Relaxed structures from a DFT study of the 180° domain wall on (11-20) in wurtzite CuBr

They can include metastable forms and reference structures, such as a clean host or a free molecule. Learned potentials proposed many of the starting structures, and made any amorphous part.

The unit cell (CuBr), relaxed in r2SCAN+rVV10:
{"group": "P6_3mc", "cell": {"a": 4.07, "c": 6.362}, "sites": [["Br", "2b", "1/3", "2/3", 0.4429], ["Cu", "2b", "1/3", "2/3", 0.0571]]}

The unit cell (CuBr), relaxed in LDA:
{"group": "P6_3mc", "cell": {"a": 3.992, "c": 6.224}, "sites": [["Br", "2b", "1/3", "2/3", 0.4432], ["Cu", "2b", "1/3", "2/3", 0.0568]]}

The unit cell (CuBr), relaxed in HSE06:
{"group": "P6_3mc", "cell": {"a": 4.171, "c": 6.488}, "sites": [["Br", "2b", "1/3", "2/3", 0.443], ["Cu", "2b", "1/3", "2/3", 0.057]]}

The unit cell (CuBr), relaxed in r2SCAN:
{"group": "P6_3mc", "cell": {"a": 4.102, "c": 6.403}, "sites": [["Br", "2b", "1/3", "2/3", 0.4429], ["Cu", "2b", "1/3", "2/3", 0.0571]]}

The unit cell (CuBr), relaxed in PBEsol:
{"group": "P6_3mc", "cell": {"a": 4.054, "c": 6.316}, "sites": [["Br", "2b", "1/3", "2/3", 0.4432], ["Cu", "2b", "1/3", "2/3", 0.0568]]}
